Relaxed structures from a DFT study of an O vacancy holding one H in amorphous In-Zn oxide (In:Zn = 1:5)

They can include metastable forms and reference structures, such as a clean host or a free molecule. Learned potentials proposed many of the starting structures, and made any amorphous part.

A periodic cell (HIn12O77Zn60, charge +1), relaxed in r2SCAN:
150
Lattice="12.3083 0 0 0 12.3083 0 0 0 12.3083" pbc="T T T"
Zn 9.872 8.275 0.023
O 0.438 0.253 0.139
O 2.822 4.85 0.105
O 5.546 7.028 0.086
Zn 8.525 10.902 0.173
Zn 6.219 0.02 0.257
Zn 7.451 6.187 0.271
O 9.57 5.541 0.396
Zn 6.308 2.915 0.635
Zn 3.301 10.594 0.572
Zn 9.389 1.876 0.785
Zn 11.253 11.618 0.967
O 3.103 1.444 1.149
O 0.421 6.942 1.094
O 3.042 8.009 1.115
O 4.986 11.005 1.282
O 4.94 4.017 1.404
Zn 3.122 3.341 1.529
In 0.992 8.908 1.629
O 7.949 2.819 1.677
In 2.317 6.091 1.697
Zn 1.449 0.543 1.773
Zn 4.878 7.69 1.788
In 11.092 5.986 1.885
Zn 8.66 4.526 1.961
O 9.844 7.825 1.952
O 10.393 0.758 2.062
O 6.032 0.998 2.079
O 8.345 10.653 2.122
O 11.896 10.271 2.288
O 7.325 5.869 2.378
Zn 6.465 10.432 2.389
O 2.527 11.252 2.467
O 1.832 4.286 2.595
In 4.271 0.193 2.703
O 10.389 4.127 2.757
Zn 10.011 9.577 2.772
Zn 5.542 5.017 2.933
Zn 7.989 7.624 2.895
O 6.211 8.56 2.884
Zn 11.23 2.265 3.053
O 4.088 6.355 3.108
Zn 9.035 12.187 3.132
Zn 6.968 2.191 3.273
O 0.495 1.042 3.418
O 1.607 8.367 3.574
O 11.975 5.881 3.891
Zn 12.059 11.489 3.86
Zn 2.368 10.149 4.098
O 5.806 3.479 4.203
O 10.228 10.994 4.186
Zn 1.214 4.692 4.307
O 8.114 1.026 4.353
O 5.685 11.15 4.357
Zn 3.162 7.323 4.497
O 8.661 8.465 4.535
Zn 10.552 4.692 4.642
Zn 0.258 7.507 4.605
Zn 5.675 9.12 4.647
O 3.601 0.866 4.731
O 10.916 2.742 4.987
O 3.711 9.142 5.088
In 1.57 1.085 5.249
O 1.182 11.248 5.234
Zn 7.104 12.074 5.413
Zn 4.716 2.336 5.454
Zn 9.243 2.022 5.562
O 1.484 3.245 5.571
O 1.992 6.185 5.639
Zn 8.281 7.128 5.79
O 11.632 8.617 5.789
In 9.84 9.776 5.805
Zn 4.478 11.726 5.843
Zn 6.298 4.347 5.869
O 9.851 5.839 6.002
O 7.931 3.317 6.298
O 5.79 0.952 6.486
Zn 12.1 2.833 6.532
O 5.969 8.621 6.487
O 8.175 10.921 6.544
Zn 2.65 4.552 6.649
O 7.082 5.909 6.644
O 4.462 3.861 6.695
Zn 0.47 10.029 6.681
Zn 10.889 7.229 6.978
Zn 4.041 9.136 7.035
O 11.146 11.017 7.113
O 0.838 1.256 7.319
H 1.717 9.108 7.276
O 9.226 1.29 7.381
Zn 1.79 7.298 7.362
O 9.163 8.18 7.431
In 8.852 4.713 7.498
Zn 5.744 6.958 7.54
Zn 7.342 9.466 7.451
Zn 7.306 1.886 7.62
O 10.867 3.792 7.711
O 3.733 7.314 7.688
O 4.16 11.013 7.715
Zn 9.456 11.771 7.813
O 0.063 6.799 8.078
Zn 5.044 0.483 8.34
O 1.723 4.173 8.366
Zn 12.178 12.197 8.4
Zn 12.21 4.903 8.47
Zn 1.902 2.205 8.682
Zn 10.259 2.261 8.697
Zn 4.655 3.582 8.676
O 6.598 3.403 8.825
O 3.805 1.776 9.048
O 6.808 0.503 9.112
O 7.345 9.304 9.317
O 8.937 5.55 9.416
O 6.146 6.826 9.442
In 8.802 7.696 9.52
Zn 3.998 6.83 9.573
Zn 3.749 10.571 9.588
O 0.342 10.726 9.552
O 9.454 11.325 9.674
O 11.442 1.16 9.765
Zn 6.895 5.073 9.848
Zn 7.489 11.191 9.895
O 4.075 4.891 10.016
Zn 12.296 7.111 10.127
O 9.007 2.676 10.172
Zn 7.093 2.13 10.332
O 1.936 6.912 10.286
O 4.157 8.855 10.332
Zn 10.944 10.151 10.263
O 12.019 5.08 10.437
O 10.713 8.15 10.442
In 1.941 4.719 10.547
Zn 9.704 0.728 10.652
O 1.752 2.509 10.712
In 6.178 8.559 11.008
O 3.202 11.725 11.011
In 10.085 4.342 11.069
Zn 1.186 11.357 11.101
In 3.543 1.477 11.258
Zn 0.019 1.919 11.428
Zn 2.66 8.207 11.503
O 5.616 1.651 11.578
O 8.126 7.774 11.562
O 6.777 10.595 11.629
O 6.794 4.532 11.689
O 8.369 0.54 12.043
Zn 4.814 5.146 11.97
O 1.665 9.793 12.172
O 10.327 10.264 12.197
O 10.892 2.822 12.288

A periodic cell (HIn12O77Zn60, charge +1), relaxed in HSE06:
150
Lattice="12.3083 0 0 0 12.3083 0 0 0 12.3083" pbc="T T T"
Zn 9.863 8.265 0.016
O 0.435 0.251 0.14
O 2.81 4.853 0.098
O 5.535 7.041 0.077
Zn 8.517 10.905 0.183
Zn 6.214 0.024 0.254
Zn 7.428 6.19 0.27
O 9.597 5.539 0.386
Zn 6.293 2.915 0.648
Zn 3.307 10.619 0.574
Zn 9.375 1.868 0.792
Zn 11.255 11.614 0.966
O 3.098 1.453 1.141
O 0.42 6.942 1.117
O 3.034 7.998 1.123
O 4.993 11.027 1.29
O 4.93 4.028 1.403
Zn 3.115 3.351 1.518
In 0.999 8.898 1.626
O 7.944 2.827 1.68
In 2.319 6.089 1.683
Zn 1.449 0.55 1.771
Zn 4.879 7.683 1.791
Zn 8.666 4.532 1.935
In 11.091 5.992 1.889
O 9.847 7.821 1.949
O 10.393 0.76 2.065
O 6.018 1.017 2.091
O 8.34 10.66 2.13
O 11.911 10.264 2.278
O 7.33 5.877 2.365
Zn 6.457 10.441 2.413
O 2.543 11.273 2.47
O 1.835 4.303 2.589
In 4.264 0.218 2.687
O 10.39 4.146 2.75
Zn 10.018 9.582 2.751
Zn 5.544 5.014 2.934
Zn 7.986 7.633 2.897
O 6.207 8.566 2.889
Zn 11.226 2.268 3.057
O 4.085 6.353 3.104
Zn 9.051 12.182 3.144
Zn 6.978 2.192 3.281
O 0.498 1.045 3.423
O 1.603 8.38 3.57
Zn 12.068 11.487 3.848
O 11.973 5.884 3.889
Zn 2.376 10.153 4.091
O 5.823 3.489 4.217
O 10.242 10.979 4.181
Zn 1.222 4.702 4.301
O 8.123 1.024 4.36
O 5.7 11.148 4.372
Zn 3.158 7.325 4.487
O 8.664 8.457 4.544
Zn 10.556 4.697 4.637
Zn 0.258 7.512 4.59
O 3.6 0.87 4.724
Zn 5.679 9.126 4.658
O 10.905 2.748 4.983
O 3.715 9.141 5.081
In 1.576 1.083 5.24
O 1.19 11.256 5.224
Zn 4.724 2.337 5.447
Zn 7.115 12.075 5.423
Zn 9.238 2.026 5.579
O 1.482 3.237 5.555
O 2 6.18 5.635
Zn 8.295 7.127 5.808
O 11.625 8.613 5.782
In 9.843 9.773 5.793
Zn 4.488 11.738 5.84
Zn 6.3 4.339 5.901
O 9.858 5.841 6.007
O 7.942 3.326 6.328
O 5.793 0.95 6.487
Zn 12.101 2.823 6.519
O 5.974 8.625 6.498
O 8.19 10.906 6.539
Zn 2.645 4.537 6.641
O 4.458 3.849 6.699
O 7.085 5.91 6.652
Zn 0.467 10.031 6.656
Zn 10.892 7.239 6.983
Zn 4.042 9.135 7.025
O 11.145 11.01 7.108
O 0.846 1.251 7.302
H 1.728 9.109 7.266
O 9.222 1.284 7.389
Zn 1.789 7.293 7.356
O 9.167 8.176 7.445
In 8.867 4.73 7.493
Zn 5.749 6.966 7.547
Zn 7.361 9.454 7.454
Zn 7.309 1.889 7.64
O 10.873 3.792 7.7
O 3.73 7.318 7.691
O 4.158 11.014 7.72
Zn 9.458 11.763 7.807
O 0.064 6.79 8.078
Zn 5.045 0.482 8.336
O 1.724 4.166 8.366
Zn 12.17 12.196 8.4
Zn 12.214 4.895 8.476
Zn 1.902 2.203 8.68
Zn 10.25 2.275 8.692
Zn 4.643 3.572 8.684
O 6.581 3.394 8.836
O 6.802 0.495 9.121
O 3.799 1.764 9.055
O 7.356 9.291 9.321
O 8.935 5.553 9.403
O 6.133 6.82 9.448
In 8.804 7.688 9.526
Zn 3.993 6.829 9.57
Zn 3.74 10.562 9.591
O 0.333 10.735 9.564
O 11.436 1.168 9.749
O 9.451 11.334 9.674
Zn 6.901 5.068 9.847
Zn 7.493 11.182 9.908
O 4.062 4.889 10.018
Zn 12.29 7.097 10.12
O 9.004 2.69 10.168
Zn 7.078 2.126 10.335
O 1.933 6.903 10.302
O 4.163 8.857 10.342
Zn 10.933 10.149 10.265
O 12.018 5.065 10.437
O 10.706 8.146 10.433
In 1.945 4.717 10.544
Zn 9.689 0.741 10.637
O 1.759 2.511 10.715
In 6.181 8.55 10.997
O 3.199 11.73 11.01
In 10.092 4.332 11.076
Zn 1.189 11.345 11.112
In 3.536 1.472 11.252
Zn 0.017 1.909 11.416
Zn 2.668 8.205 11.509
O 5.597 1.653 11.585
O 8.121 7.76 11.554
O 6.773 10.579 11.632
O 6.788 4.532 11.69
O 8.36 0.539 12.039
Zn 4.812 5.149 11.966
O 1.679 9.79 12.189
O 10.315 10.259 12.203
O 10.876 2.8 12.27

A periodic cell (In12O78Zn60), relaxed in r2SCAN:
150
Lattice="12.3083 0 0 0 12.3083 0 0 0 12.3083" pbc="T T T"
O 10.88 2.8 0.021
O 2.804 4.878 0.099
O 5.5 7.06 0.058
Zn 9.799 8.295 0.059
O 0.402 0.267 0.162
Zn 8.511 10.935 0.238
Zn 6.197 0.034 0.283
Zn 7.421 6.221 0.284
O 9.56 5.559 0.413
Zn 3.28 10.597 0.539
Zn 6.299 2.906 0.628
Zn 9.37 1.881 0.843
O 0.374 6.936 1.029
Zn 11.229 11.626 1.013
O 3.083 1.413 1.097
O 3.009 7.983 1.114
O 4.953 10.998 1.28
O 4.915 3.987 1.397
Zn 3.088 3.318 1.476
In 0.945 8.891 1.634
O 7.918 2.837 1.702
In 2.256 6.077 1.71
Zn 1.426 0.542 1.786
Zn 4.856 7.694 1.788
In 11.077 6.011 1.94
Zn 8.646 4.544 1.978
O 9.808 7.831 1.971
O 10.369 0.761 2.109
O 6.019 0.979 2.103
O 8.324 10.656 2.179
O 11.866 10.268 2.316
O 7.296 5.888 2.373
Zn 6.433 10.47 2.448
O 2.505 11.254 2.468
O 1.795 4.24 2.561
In 4.232 0.206 2.696
O 10.364 4.14 2.785
Zn 5.524 4.994 2.927
Zn 7.963 7.64 2.92
O 6.191 8.569 2.902
Zn 9.989 9.554 2.861
Zn 11.234 2.266 3.089
O 4.078 6.327 3.053
Zn 9.044 12.169 3.199
Zn 6.947 2.183 3.299
O 0.48 1.009 3.433
O 1.549 8.351 3.561
O 12.023 5.888 3.886
Zn 12.073 11.457 3.91
Zn 2.321 10.124 4.082
O 5.798 3.492 4.212
Zn 1.348 4.623 4.347
O 10.24 10.987 4.257
O 8.116 1.041 4.377
Zn 3.151 7.311 4.429
O 5.706 11.147 4.372
O 8.741 8.487 4.536
O 3.618 0.897 4.712
Zn 10.641 4.712 4.665
Zn 5.644 9.128 4.674
Zn 0.401 7.401 4.826
O 10.926 2.754 5.01
O 3.69 9.1 5.011
In 1.577 1.069 5.268
O 1.209 11.239 5.281
Zn 4.638 2.418 5.497
O 1.992 6.146 5.478
Zn 7.097 12.106 5.456
Zn 9.257 2.037 5.579
O 1.516 3.16 5.579
Zn 8.374 7.151 5.794
Zn 4.485 11.77 5.841
Zn 6.335 4.355 5.869
O 11.782 8.65 5.933
In 9.913 9.774 5.898
O 9.944 5.877 6.036
O 7.973 3.357 6.307
O 5.807 1.044 6.47
Zn 12.159 2.865 6.533
O 5.838 8.618 6.537
O 7.144 5.937 6.596
O 8.165 10.91 6.562
O 4.492 3.977 6.714
Zn 2.882 5.133 6.892
Zn 0.579 10.094 6.862
Zn 3.861 9.052 6.964
Zn 10.936 7.28 7.069
O 11.153 11.051 7.167
O 0.845 1.251 7.373
O 9.211 1.302 7.396
In 8.913 4.745 7.492
Zn 5.754 6.909 7.49
O 9.165 8.2 7.453
Zn 7.206 9.533 7.454
Zn 7.288 1.913 7.607
O 4.288 11.076 7.639
O 10.908 3.784 7.729
O 3.709 6.938 7.699
Zn 9.434 11.784 7.839
O 2.126 9.392 7.874
O 0.011 6.817 8.245
Zn 5.039 0.436 8.348
Zn 1.809 7.547 8.342
O 1.789 4.271 8.379
Zn 12.237 4.908 8.49
Zn 12.156 12.245 8.463
Zn 1.952 2.281 8.613
Zn 10.235 2.279 8.711
Zn 4.678 3.596 8.674
O 6.61 3.403 8.838
O 3.832 1.81 9.026
O 6.808 0.526 9.112
O 7.279 9.352 9.323
Zn 3.249 10.389 9.282
O 8.982 5.54 9.43
O 6.329 6.816 9.385
In 8.671 7.684 9.521
Zn 4.264 6.812 9.625
O 0.245 10.754 9.616
O 9.418 11.353 9.705
O 11.404 1.195 9.808
Zn 6.972 5.028 9.868
Zn 7.46 11.224 9.912
O 4.126 4.913 10.055
O 8.986 2.683 10.2
Zn 7.074 2.107 10.335
O 1.805 6.955 10.296
Zn 12.099 7.002 10.332
O 4.123 8.764 10.252
Zn 10.868 10.142 10.298
In 1.969 4.723 10.538
O 12.016 5.002 10.488
O 10.591 8.15 10.49
Zn 9.688 0.746 10.695
O 1.759 2.511 10.687
O 3.137 11.638 10.85
In 6.13 8.665 11.05
In 10.066 4.317 11.119
Zn 1.139 11.358 11.143
In 3.519 1.384 11.184
Zn 0.027 1.946 11.436
Zn 2.677 8.191 11.506
O 5.585 1.641 11.58
O 8.052 7.818 11.593
O 6.795 4.551 11.718
O 6.776 10.635 11.664
Zn 4.812 5.142 12.007
O 8.348 0.562 12.084
O 1.648 9.779 12.185
O 10.296 10.28 12.237

A periodic cell (HIn12O77Zn60, charge -1), relaxed in r2SCAN:
150
Lattice="12.3083 0 0 0 12.3083 0 0 0 12.3083" pbc="T T T"
O 2.831 4.88 0.003
Zn 9.774 8.353 0
O 5.573 7.039 0.092
O 0.464 0.248 0.172
Zn 7.463 6.166 0.224
Zn 8.563 10.993 0.243
Zn 6.206 0.051 0.319
O 9.539 5.519 0.35
Zn 6.305 2.92 0.593
Zn 3.341 10.628 0.596
Zn 9.414 1.887 0.838
Zn 11.316 11.565 1.033
O 3.117 1.387 1.111
O 0.419 6.999 1.081
O 3.03 7.941 1.124
O 4.92 4.012 1.312
O 5.021 10.964 1.325
Zn 3.133 3.291 1.45
In 2.252 6.017 1.65
O 7.926 2.831 1.656
Zn 1.503 0.505 1.811
In 11.05 6.049 1.841
Zn 4.851 7.628 1.804
In 1.106 8.899 1.788
O 9.759 7.819 1.882
Zn 8.671 4.523 1.969
O 10.407 0.731 2.081
O 5.974 1.041 2.082
O 8.358 10.624 2.156
O 7.303 5.838 2.345
O 11.894 10.186 2.377
O 1.749 4.165 2.456
Zn 6.498 10.355 2.455
O 2.56 11.202 2.565
O 10.4 4.104 2.704
In 4.34 0.082 2.835
Zn 5.54 4.927 2.896
Zn 7.937 7.572 2.936
Zn 9.99 9.47 2.931
O 4.044 6.202 2.978
O 6.127 8.498 2.967
Zn 11.266 2.246 3.059
Zn 9.057 12.148 3.166
Zn 6.967 2.189 3.269
O 0.502 0.987 3.421
O 11.987 5.927 3.738
O 1.839 8.312 3.729
Zn 12.023 11.458 3.909
O 5.784 3.445 4.203
Zn 1.199 4.538 4.214
O 8.139 1.048 4.33
Zn 2.373 10.122 4.26
O 10.198 10.998 4.283
O 5.753 11.166 4.271
O 8.806 8.475 4.433
Zn 10.615 4.746 4.567
Zn 3.243 6.913 4.559
Zn 5.576 9.127 4.727
O 3.632 0.732 4.84
Zn 0.419 7.38 4.757
O 10.949 2.777 4.963
In 1.587 1.038 5.271
O 1.119 11.246 5.287
Zn 7.09 12.129 5.407
Zn 9.284 2.036 5.54
Zn 4.687 2.276 5.495
O 1.541 3.137 5.515
O 1.73 5.98 5.452
O 3.791 9.643 5.533
O 11.656 8.664 5.696
Zn 6.289 4.319 5.884
O 9.956 5.898 5.924
Zn 8.188 7.356 5.86
In 9.739 9.792 5.924
Zn 4.465 11.496 5.938
O 4.191 6.642 6.236
O 7.98 3.322 6.282
O 6.417 8.524 6.319
O 5.847 0.983 6.489
Zn 12.178 2.876 6.491
O 7.223 5.845 6.566
O 8.04 10.956 6.628
O 4.462 3.799 6.693
Zn 2.837 4.915 6.66
Zn 0.359 10.046 6.703
Zn 10.973 7.268 6.909
Zn 3.626 8.39 7.023
O 11.052 11.024 7.201
Zn 5.813 6.924 7.298
O 0.845 1.248 7.363
O 9.292 1.315 7.36
In 8.956 4.788 7.383
O 9.283 8.184 7.409
Zn 7.365 1.946 7.611
H 1.527 9.323 7.573
Zn 6.61 9.951 7.572
O 10.947 3.821 7.683
O 4.783 10.99 7.918
Zn 9.341 11.798 7.861
O 0.018 6.902 8.183
O 1.788 4.259 8.316
Zn 5.139 0.604 8.354
Zn 12.273 4.994 8.382
Zn 1.748 7.77 8.423
Zn 12.154 12.201 8.433
Zn 1.927 2.274 8.634
Zn 10.319 2.293 8.661
Zn 4.627 3.667 8.665
O 6.554 3.426 8.811
O 6.918 0.596 9.133
O 3.828 1.83 9.057
O 6.234 6.877 9.233
O 8.948 5.587 9.346
Zn 4.17 7.044 9.278
O 7.215 9.413 9.309
In 8.65 7.767 9.385
Zn 3.968 10.543 9.595
O 0.31 10.748 9.623
Zn 6.942 5.115 9.738
O 9.439 11.388 9.73
O 11.446 1.19 9.78
O 4.059 5.143 9.887
Zn 7.492 11.265 9.963
O 9.009 2.711 10.112
Zn 7.082 2.209 10.331
Zn 12.004 7.044 10.266
O 1.677 7.082 10.329
Zn 10.902 10.188 10.279
O 12.002 5.049 10.404
O 10.545 8.22 10.426
O 4.179 8.825 10.44
In 1.953 4.811 10.456
Zn 9.701 0.811 10.67
O 1.767 2.555 10.68
In 10.066 4.327 11.025
O 3.244 11.688 10.975
In 6.192 8.646 11.1
Zn 1.221 11.331 11.14
In 3.53 1.455 11.235
Zn 0.057 1.916 11.431
O 8.076 7.769 11.49
Zn 2.631 8.222 11.543
O 5.609 1.641 11.561
O 6.76 4.55 11.589
O 6.806 10.651 11.694
Zn 4.809 5.211 11.893
O 8.371 0.596 12.074
O 10.878 2.795 12.244
O 10.333 10.303 12.225
O 1.698 9.827 12.292

A periodic cell (HIn12O77Zn60, charge -1), relaxed in HSE06:
150
Lattice="12.3083 0 0 0 12.3083 0 0 0 12.3083" pbc="T T T"
O 1.712 9.823 0.003
O 5.57 7.055 0.086
O 0.461 0.241 0.17
Zn 7.451 6.168 0.221
Zn 6.185 0.057 0.319
O 9.564 5.514 0.342
Zn 8.56 11.005 0.254
Zn 6.286 2.926 0.594
Zn 3.34 10.666 0.603
Zn 9.399 1.876 0.845
Zn 11.319 11.557 1.032
O 3.101 1.407 1.062
O 0.416 6.987 1.101
O 3.019 7.923 1.131
O 4.911 4.027 1.306
O 5.029 10.97 1.335
Zn 3.126 3.298 1.43
In 2.255 6.013 1.643
O 7.913 2.832 1.653
Zn 1.515 0.526 1.8
Zn 4.849 7.62 1.805
In 1.1 8.877 1.779
Zn 8.672 4.52 1.941
In 11.05 6.046 1.852
O 9.765 7.807 1.882
O 10.402 0.727 2.083
O 5.945 1.053 2.09
O 8.36 10.627 2.162
O 7.309 5.841 2.333
O 11.907 10.174 2.368
O 1.762 4.181 2.454
Zn 6.503 10.345 2.453
O 2.585 11.237 2.569
O 10.395 4.119 2.698
In 4.364 0.061 2.867
Zn 5.542 4.922 2.893
Zn 7.937 7.573 2.936
Zn 9.993 9.463 2.931
O 4.047 6.203 2.981
O 6.125 8.499 2.972
Zn 11.262 2.243 3.061
Zn 9.07 12.14 3.182
Zn 6.966 2.183 3.268
O 0.504 0.984 3.412
O 11.985 5.919 3.74
O 1.833 8.323 3.715
Zn 12.029 11.455 3.891
O 5.791 3.447 4.209
Zn 1.214 4.53 4.216
Zn 2.372 10.127 4.245
O 8.139 1.044 4.333
O 10.212 10.985 4.285
O 5.758 11.175 4.277
O 8.811 8.475 4.436
Zn 10.614 4.748 4.567
Zn 3.244 6.905 4.558
Zn 0.426 7.376 4.743
Zn 5.584 9.143 4.732
O 3.629 0.735 4.85
O 10.931 2.777 4.954
In 1.586 1.029 5.256
O 1.12 11.25 5.273
O 1.737 5.975 5.444
Zn 7.093 12.137 5.421
Zn 4.681 2.287 5.5
O 1.521 3.106 5.491
O 3.792 9.659 5.518
Zn 9.274 2.036 5.551
O 11.654 8.654 5.693
Zn 6.3 4.306 5.895
O 9.963 5.902 5.931
Zn 8.196 7.371 5.877
In 9.746 9.791 5.919
Zn 4.46 11.503 5.949
O 7.992 3.329 6.306
O 4.173 6.667 6.259
O 6.412 8.527 6.322
O 5.847 0.99 6.495
Zn 12.169 2.854 6.476
O 7.234 5.843 6.546
O 8.048 10.947 6.623
O 4.464 3.811 6.698
Zn 2.863 4.974 6.691
Zn 0.354 10.045 6.681
Zn 10.969 7.279 6.917
Zn 3.622 8.428 7.022
O 11.049 11.018 7.197
Zn 5.825 6.914 7.28
O 0.851 1.239 7.351
O 9.288 1.31 7.366
In 8.965 4.804 7.374
O 9.282 8.198 7.418
Zn 7.369 1.949 7.627
H 1.532 9.339 7.575
Zn 6.628 9.942 7.582
O 10.952 3.821 7.669
O 4.782 10.988 7.924
Zn 9.343 11.792 7.857
O 0.009 6.895 8.191
O 1.795 4.27 8.318
Zn 5.148 0.599 8.356
Zn 12.274 4.985 8.387
Zn 1.734 7.769 8.442
Zn 12.15 12.2 8.435
Zn 1.929 2.281 8.618
Zn 10.311 2.306 8.654
Zn 4.625 3.655 8.671
O 6.548 3.418 8.82
O 6.919 0.587 9.143
O 3.825 1.819 9.055
O 6.216 6.867 9.219
O 8.943 5.598 9.324
Zn 4.178 7.036 9.303
O 7.227 9.403 9.32
In 8.658 7.764 9.389
Zn 3.96 10.529 9.598
O 0.304 10.752 9.633
Zn 6.952 5.113 9.734
O 9.44 11.395 9.73
O 11.441 1.198 9.764
O 4.051 5.13 9.896
Zn 7.504 11.261 9.985
O 9.011 2.73 10.109
Zn 7.079 2.203 10.333
Zn 11.997 7.026 10.262
O 1.671 7.074 10.344
Zn 10.894 10.185 10.282
O 11.998 5.033 10.405
O 10.54 8.213 10.425
In 1.954 4.809 10.454
O 4.192 8.827 10.459
Zn 9.698 0.823 10.659
O 1.769 2.56 10.668
In 10.079 4.312 11.04
O 3.242 11.691 10.972
In 6.202 8.646 11.098
Zn 1.225 11.316 11.149
In 3.521 1.454 11.218
Zn 0.058 1.903 11.417
O 8.072 7.76 11.482
O 5.594 1.644 11.561
O 6.758 4.555 11.587
Zn 2.637 8.219 11.55
O 6.804 10.64 11.705
Zn 4.806 5.217 11.89
O 8.363 0.597 12.063
O 10.865 2.766 12.232
O 10.322 10.299 12.228
O 2.818 4.889 12.304
Zn 9.769 8.347 12.306

A periodic cell (HIn12O77Zn60, charge +1), relaxed in r2SCAN:
150
Lattice="12.3083 0 0 0 12.3083 0 0 0 12.3083" pbc="T T T"
Zn 9.891 8.258 0.015
O 0.418 0.213 0.092
O 2.831 4.904 0.1
O 5.602 6.979 0.145
Zn 6.272 0.025 0.245
Zn 8.536 10.856 0.227
Zn 7.497 6.15 0.27
O 9.589 5.527 0.4
Zn 6.33 2.903 0.617
Zn 3.279 10.493 0.627
Zn 9.408 1.839 0.824
Zn 11.233 11.585 0.922
O 3.05 1.492 1.058
O 0.424 6.955 1.074
O 3.05 8.059 1.147
O 4.973 11.027 1.267
O 4.941 3.993 1.388
Zn 3.1 3.379 1.504
In 0.931 8.924 1.637
Zn 1.416 0.553 1.718
O 7.982 2.831 1.663
In 2.32 6.127 1.711
Zn 4.886 7.696 1.795
In 11.103 6.004 1.89
O 6.071 1.022 2.02
Zn 8.685 4.529 1.989
O 9.846 7.817 1.951
O 10.416 0.709 2.107
O 8.328 10.621 2.17
O 11.818 10.262 2.298
O 7.349 5.869 2.384
Zn 6.424 10.475 2.42
O 2.503 11.262 2.425
In 4.226 0.317 2.514
O 1.799 4.312 2.57
O 10.429 4.143 2.753
Zn 5.555 5.04 2.887
Zn 7.966 7.628 2.903
O 6.196 8.582 2.905
Zn 9.969 9.522 2.898
Zn 11.252 2.296 3.027
O 4.082 6.358 3.108
Zn 6.988 2.204 3.247
Zn 9.038 12.142 3.172
O 0.514 1.095 3.375
O 1.593 8.366 3.568
Zn 11.954 11.616 3.734
O 11.986 5.926 3.906
Zn 2.391 10.149 4.047
O 5.887 3.55 4.162
O 8.101 1.023 4.337
Zn 1.211 4.704 4.296
O 10.207 10.964 4.301
O 5.649 11.158 4.348
O 3.617 1.161 4.383
Zn 3.152 7.3 4.519
O 8.711 8.456 4.521
Zn 10.563 4.704 4.644
Zn 0.216 7.57 4.609
Zn 5.626 9.136 4.658
O 10.894 2.742 4.961
O 3.64 9.116 5.142
O 1.136 11.297 5.073
In 1.664 1.091 5.197
Zn 4.757 2.416 5.346
Zn 7.059 12.104 5.399
Zn 9.22 2.036 5.542
O 1.454 3.218 5.537
O 2.058 6.095 5.64
Zn 4.357 11.918 5.577
Zn 6.331 4.408 5.84
Zn 8.258 7.198 5.855
O 11.68 8.686 5.853
In 9.667 9.766 5.941
O 9.872 5.867 5.981
O 7.942 3.361 6.264
O 5.764 1.004 6.415
O 6.026 8.588 6.449
Zn 0.156 10.365 6.358
Zn 12.069 2.759 6.5
Zn 2.674 4.402 6.587
O 8.003 10.937 6.617
H 3.158 11.905 6.583
O 4.507 3.862 6.672
O 7.095 5.932 6.683
Zn 10.953 7.22 6.97
Zn 4.094 9.226 7.033
O 10.956 11.096 7.197
O 0.82 1.231 7.281
O 9.17 1.332 7.367
O 9.276 8.149 7.422
In 8.877 4.743 7.471
Zn 1.907 6.885 7.49
Zn 7.251 1.934 7.569
Zn 5.785 7.026 7.578
O 10.862 3.768 7.681
Zn 6.739 9.91 7.652
O 3.691 7.443 7.756
Zn 9.252 11.831 7.878
O 0.118 6.747 8.063
Zn 5.031 0.391 8.229
O 4.832 10.68 8.151
O 1.741 4.169 8.336
Zn 12.123 12.224 8.423
Zn 12.198 4.837 8.479
Zn 1.912 2.172 8.637
Zn 10.204 2.271 8.692
Zn 4.658 3.555 8.66
O 6.596 3.41 8.805
O 3.82 1.723 8.995
O 6.818 0.494 9.073
O 7.349 9.292 9.338
O 8.947 5.556 9.401
O 6.137 6.808 9.459
In 8.812 7.728 9.462
O 0.33 10.725 9.51
Zn 4.043 6.833 9.625
O 9.435 11.349 9.717
O 11.418 1.194 9.755
Zn 6.934 5.064 9.835
Zn 4.047 10.513 9.873
O 4.075 4.87 10.003
Zn 7.482 11.204 9.963
Zn 12.281 7.08 10.121
O 8.99 2.666 10.199
Zn 10.933 10.146 10.228
Zn 7.07 2.119 10.281
O 1.918 6.877 10.263
O 12.018 5.042 10.432
O 10.725 8.144 10.411
In 1.955 4.695 10.544
O 4.188 8.729 10.521
Zn 9.701 0.746 10.687
O 1.762 2.493 10.669
In 10.083 4.316 11.085
In 6.234 8.505 11.061
Zn 1.214 11.309 11.059
O 3.212 11.693 11.082
In 3.562 1.454 11.199
Zn 0.031 1.903 11.407
O 8.169 7.731 11.538
Zn 2.591 8.14 11.537
O 5.626 1.638 11.551
O 6.809 4.513 11.674
O 6.78 10.566 11.667
Zn 4.836 5.134 11.967
O 8.388 0.495 12.095
O 1.615 9.752 12.164
O 10.323 10.231 12.167
O 10.899 2.781 12.297
